Relaxed structures: Fm-3m CoSi2(111) on R-3m Sb2Te3(0001)

4 cells of CoSi2(111) on 3 of Sb2Te3(0001), with [1-10] along [10-10]; the film is strained by −1.2% and −1.2% in the plane and +1.0% along its normal. The learned potential PET-MAD placed the film on the substrate, for up to three pairs of terminations. DFT then relaxed up to 6 Å on each side of the interface, with the rest of the substrate held and the rest of the film rigid, and the same atoms of each slab alone.

The strained slab of Fm-3m CoSi2(111) alone (16 Co and 32 Si atoms), relaxed in r2SCAN+rVV10:
48
Lattice="0 7.4168 0 -6.4231 -3.7084 0 0 0 24" pbc="T T F"
Si -4.285 -1.368 6.668
Si -1.073 0.486 6.668
Si -4.285 2.341 6.668
Si -1.073 4.195 6.668
Co -6.422 -1.362 7.364
Co -3.211 0.492 7.364
Co -6.422 2.346 7.364
Co -3.211 4.201 7.364
Si -5.351 0.493 8.159
Si -2.14 2.347 8.159
Si -5.351 4.201 8.159
Si -2.14 6.056 8.159
Si -3.213 0.488 9.656
Si -0.002 2.342 9.656
Si -3.213 4.196 9.656
Si -0.002 6.05 9.656
Co -5.354 0.487 10.461
Co -2.143 2.341 10.461
Co -5.354 4.196 10.461
Co -2.143 6.05 10.461
Si -4.282 -1.364 11.236
Si -1.07 0.491 11.236
Si -4.282 2.345 11.236
Si -1.07 4.199 11.236
Si -5.356 0.482 12.752
Si -2.145 2.336 12.752
Si -5.356 4.19 12.752
Si -2.145 6.045 12.752
Co -4.287 -1.373 13.546
Co -1.076 0.482 13.546
Co -4.287 2.336 13.546
Co -1.076 4.19 13.546
Si -3.215 0.482 14.342
Si -0.004 2.336 14.342
Si -3.215 4.19 14.342
Si -0.004 6.045 14.342
Si -4.287 -1.376 15.841
Si -1.076 0.478 15.841
Si -4.287 2.333 15.841
Si -1.076 4.187 15.841
Co -3.217 0.477 16.648
Co -0.006 2.331 16.648
Co -3.217 4.185 16.648
Co -0.006 6.039 16.648
Si -5.358 0.48 17.284
Si -2.147 2.334 17.284
Si -5.358 4.189 17.284
Si -2.147 6.043 17.284
